Relaxed surfaces of CaPt7Ba16O24 (Amm2)

Miller indices refer to the conventional cell with roughly a = 13.4 Å, b = 16.6 Å, c = 7.7 Å. A slab's termination, or an adsorbate's site, needn't be the most stable one. Unless it was free, the lattice is the bulk crystal's, which may come from another functional.

A (100) slab (16 Ba, 1 Ca, 24 O and 7 Pt atoms), relaxed in r2SCAN with the first 16 atoms held:
48
Lattice="7.7547 0 0 3.8773 8.2059 0 0 0 26.8019" pbc="T T F"
Ba 0.013 0 11.898
Ba 3.901 0 11.949
Ba 3.741 4.114 11.907
Ba 7.618 4.092 11.907
O 1.894 2.063 12.041
O 5.739 2.07 12.042
O 5.772 6.143 12.041
O 9.617 6.136 12.042
O 7.581 0 14.474
O 3.688 0 14.623
O 3.786 4.086 14.604
O 7.664 4.12 14.604
Ba 1.907 2.141 14.668
Ba 5.781 2.057 14.707
Ba 5.784 6.064 14.668
Ba 9.658 6.149 14.707
O 1.876 2.041 7.907
O 5.756 2.055 7.906
O 5.754 6.165 7.907
O 9.633 6.151 7.906
Ba 0.066 0 8.001
Ba 3.949 0 7.978
Ba 3.673 4.104 7.975
Ba 7.55 4.102 7.975
O 2.213 0 9.903
O 5.996 0 9.859
O 5.457 4.109 9.86
O 9.335 4.097 9.86
Pt 1.889 2.049 9.961
Pt 5.744 2.059 9.962
Pt 9.621 6.147 9.962
Pt 5.766 6.157 9.961
Ca 0.256 0 16.707
Pt 3.567 0 16.699
O 7.734 2.164 16.715
Pt 3.766 4.06 16.693
Pt 7.643 4.145 16.693
O 3.857 6.042 16.715
O 3.931 1.997 16.77
O 7.808 6.209 16.77
O 3.565 0 18.745
Ba 5.798 2.035 18.689
Ba 1.926 2.191 18.727
Ba 5.804 6.015 18.727
Ba 9.675 6.171 18.689
O 7.401 0 18.844
O 3.755 4.092 18.761
O 7.632 4.114 18.761

A (021) slab (64 Ba, 4 Ca, 96 O and 28 Pt atoms), relaxed in r2SCAN with the first 88 atoms held:
192
Lattice="13.4336 0 0 0 22.5807 0 0 0 26.9659" pbc="T T F"
Pt 0 2.477 11.92
O 2.065 2.533 11.98
O 11.369 2.533 11.98
O 4.646 5.446 12.049
O 8.788 5.446 12.049
Ba 4.781 8.206 12.026
Ba 8.653 8.206 12.026
Pt 0 8.265 12.016
O 2.084 8.258 12.04
O 11.35 8.258 12.04
O 2.214 13.834 11.991
O 11.22 13.834 11.991
Ba 2.019 16.819 12.032
Ba 11.414 16.819 12.032
Ba 4.781 19.513 12.01
Ba 8.653 19.513 12.01
Ba 4.739 2.679 12.134
Ba 8.695 2.679 12.134
Pt 6.717 5.439 12.054
Ba 1.981 5.466 12.088
Ba 11.453 5.466 12.088
Ba 1.981 11.102 12.096
O 4.646 11.065 12.074
Pt 6.717 11.07 12.067
O 8.788 11.065 12.074
Ba 11.453 11.102 12.096
Ba 4.79 13.962 12.127
Ba 8.644 13.962 12.127
Pt 6.717 16.746 12.093
O 4.647 16.754 12.077
O 8.787 16.754 12.077
Pt 0 19.499 12.068
O 2.084 19.524 12.063
O 11.35 19.524 12.063
O 4.647 22.383 12.093
Pt 6.717 22.399 12.086
O 8.787 22.383 12.093
Ba 2.019 22.334 12.156
Ba 11.414 22.334 12.156
Ca 0 14.117 12.291
O 6.717 9.429 13.315
O 6.717 20.731 13.304
O 0 6.872 13.43
O 0 1.252 13.536
O 6.717 4.063 13.599
O 0 12.363 13.576
O 0 18.113 13.606
O 6.717 15.461 13.712
Pt 0 16.43 14.738
O 2.214 5.207 14.809
O 11.22 5.207 14.809
Ba 4.781 10.886 14.828
Ba 8.653 10.886 14.828
O 2.065 16.487 14.798
O 11.369 16.487 14.798
Pt 0 22.218 14.834
Ba 4.781 22.16 14.844
Ba 8.653 22.16 14.844
O 4.646 2.438 14.892
Pt 6.717 2.443 14.885
O 8.788 2.438 14.892
Ba 1.981 2.475 14.914
Ba 11.453 2.475 14.914
Ba 4.79 5.335 14.945
Ba 8.644 5.335 14.945
O 4.647 8.127 14.895
Pt 6.717 8.119 14.911
O 8.787 8.127 14.895
Ba 2.019 8.192 14.85
Ba 11.414 8.192 14.85
Pt 0 10.872 14.886
O 2.084 10.897 14.881
O 11.35 10.897 14.881
O 4.647 13.755 14.911
Pt 6.717 13.772 14.905
O 8.787 13.755 14.911
Ba 1.981 19.419 14.906
O 4.646 19.4 14.867
Pt 6.717 19.392 14.872
O 8.788 19.4 14.867
Ba 11.453 19.419 14.906
O 2.084 22.211 14.858
O 11.35 22.211 14.858
Ba 2.019 13.707 14.974
Ba 11.414 13.707 14.974
Ba 4.739 16.633 14.952
Ba 8.695 16.633 14.952
Ca 0 5.49 15.109
O 0 18.756 8.231
O 0 7.194 8.332
O 6.717 10.083 8.286
O 0 12.956 8.345
O 6.717 21.328 8.255
Pt 6.717 14.37 9.056
Ca 0 22.366 9.128
Ba 2.182 2.85 9.242
Ba 11.252 2.85 9.242
Pt 6.717 3.14 9.15
Ba 4.699 5.709 9.201
Ba 8.735 5.709 9.201
Ba 1.966 8.472 9.227
Ba 11.467 8.472 9.227
O 4.773 14.296 9.209
O 8.661 14.296 9.209
Ba 4.713 16.94 9.184
Ba 8.72 16.94 9.184
Ba 4.823 0.049 9.288
Ba 8.61 0.049 9.288
O 2.12 0.263 9.272
O 11.314 0.263 9.272
O 4.744 3.051 9.282
O 8.689 3.051 9.282
Ba 4.775 11.323 9.292
Ba 8.658 11.323 9.292
Ba 1.989 14.151 9.263
Ba 11.445 14.151 9.263
Pt 0 17.106 9.337
Ba 2.064 19.668 9.274
Ba 11.37 19.668 9.274
Pt 6.717 19.754 9.348
Pt 0 5.59 9.38
O 2.062 5.601 9.423
O 11.372 5.601 9.423
O 4.677 8.477 9.4
Pt 6.717 8.502 9.361
O 8.757 8.477 9.4
O 2.031 11.337 9.434
O 11.403 11.337 9.434
Pt 0 11.383 9.43
O 2.067 17.041 9.374
O 11.367 17.041 9.374
O 4.68 19.732 9.389
O 8.754 19.732 9.389
O 0 3.717 10.327
O 6.717 6.732 10.496
O 0 9.659 10.538
O 6.717 17.975 10.478
O 0 15.515 10.58
O 0 20.985 10.737
O 6.717 1.299 10.838
O 6.717 12.508 10.774
O 6.717 12.268 16.131
O 6.717 0.983 16.161
O 0 9.522 16.328
O 0 20.861 16.344
O 0 3.656 16.387
O 0 15.258 16.413
O 6.717 18.092 16.448
O 6.717 6.855 16.515
Pt 0 7.376 17.474
O 2.034 7.53 17.523
O 11.4 7.53 17.523
Ba 2.155 22.19 17.539
Ba 11.278 22.19 17.539
O 4.665 5.046 17.604
O 8.769 5.046 17.604
Pt 6.717 5.051 17.63
Pt 0 13.481 17.58
O 2.073 13.466 17.555
O 11.361 13.466 17.555
O 4.66 16.302 17.575
Pt 6.717 16.292 17.589
O 8.774 16.302 17.575
O 2.059 18.822 17.63
O 11.375 18.822 17.63
Pt 0 2.132 17.708
O 2.078 2.124 17.657
O 11.356 2.124 17.657
Ba 4.861 2.205 17.686
Ba 8.573 2.205 17.686
Ba 4.664 7.845 17.736
Ba 8.77 7.845 17.736
O 4.754 10.497 17.722
O 8.679 10.497 17.722
Ba 1.912 10.693 17.712
Ba 11.521 10.693 17.712
Ba 4.834 13.399 17.702
Ba 8.6 13.399 17.702
Ba 2.153 16.193 17.673
Ba 11.28 16.193 17.673
O 4.681 21.815 17.672
O 8.753 21.815 17.672
Ba 2.107 4.931 17.782
Ba 11.327 4.931 17.782
Ba 4.739 19.151 17.763
Ba 8.694 19.151 17.763
Pt 6.717 21.709 17.77
Pt 6.717 10.415 17.878
Ca 0 19.414 17.927
O 6.717 3.459 18.728
O 0 11.907 18.717
O 6.717 14.702 18.683

A (011) slab (32 Ba, 2 Ca, 48 O and 14 Pt atoms), relaxed in r2SCAN with the first 36 atoms held:
96
Lattice="9.0758 0 0 0 13.4336 0 0 0 29.2293" pbc="T T F"
Pt 5.376 0 12.239
Ba 5.435 4.781 12.231
Ba 5.435 8.653 12.231
O 5.39 2.084 12.26
O 5.39 11.35 12.26
O 0.786 6.717 12.44
O 7.139 0 13.151
Ba 2.703 1.981 13.196
O 2.733 4.646 13.164
Pt 2.725 6.717 13.159
O 2.733 8.788 13.164
Ba 2.703 11.453 13.196
O 4.673 6.717 13.836
O 0.074 2.214 13.945
O 0.074 11.22 13.945
Ba 9.07 4.79 14.114
Ba 9.07 8.644 14.114
Ca 8.974 0 14.318
Ba 6.325 2.019 14.911
O 6.401 4.647 14.934
Pt 6.413 6.717 14.947
O 6.401 8.787 14.934
Ba 6.325 11.414 14.911
O 1.965 0 14.995
Ba 3.758 4.781 15.727
Ba 3.758 8.653 15.727
Pt 3.789 0 15.778
O 3.764 2.084 15.78
O 3.764 11.35 15.78
O 8.138 6.717 16.087
Ba 1.122 2.019 16.741
O 1.056 4.647 16.696
Pt 1.038 6.717 16.695
O 1.056 8.787 16.696
Ba 1.122 11.414 16.741
O 5.584 0 16.809
Ba 0.461 2.25 7.879
Ba 0.461 11.184 7.879
Pt 0.268 6.717 7.987
O 0.301 4.761 8.059
O 0.301 8.672 8.059
O 5.249 0 8.433
Pt 7.167 0 8.833
Ba 6.894 4.741 8.762
Ba 6.894 8.693 8.762
O 7.202 2.087 8.87
O 7.202 11.347 8.87
O 0.171 0 9.003
O 2.608 6.717 9.139
Ba 4.432 1.956 9.724
Ba 4.432 11.478 9.724
O 4.414 4.658 9.82
Pt 4.387 6.717 9.789
O 4.414 8.775 9.82
Pt 1.701 0 10.299
O 1.663 2.071 10.253
O 1.663 11.362 10.253
O 6.395 6.717 10.36
Ba 1.701 4.795 10.474
Ba 1.701 8.638 10.474
Ba 8.091 1.994 11.428
O 8.062 4.642 11.377
Pt 8.094 6.717 11.397
O 8.062 8.792 11.377
Ba 8.091 11.44 11.428
O 3.384 0 11.537
Pt 7.528 0 17.387
O 3.004 6.717 17.37
O 7.511 2.075 17.497
O 7.511 11.359 17.497
Ba 7.354 4.765 17.574
Ba 7.354 8.668 17.574
Ba 4.704 1.947 18.489
Ba 4.704 11.487 18.489
O 0.101 0 18.556
O 4.743 4.639 18.719
Pt 4.679 6.717 18.682
O 4.743 8.795 18.719
Pt 2.068 0 19.216
O 2.066 2.085 19.19
Ba 1.996 4.793 19.245
Ba 1.996 8.641 19.245
O 2.066 11.349 19.19
O 6.24 6.717 19.94
O 3.87 0 20.003
Ba 8.59 2.034 20.075
O 8.309 4.621 20.101
Pt 8.341 6.717 20.141
O 8.309 8.813 20.101
Ba 8.59 11.4 20.075
O 1.188 6.717 20.587
O 6.218 1.957 20.97
O 6.218 11.476 20.97
Ba 5.966 4.482 21.101
Ba 5.966 8.951 21.101
Ca 5.348 0 21.465
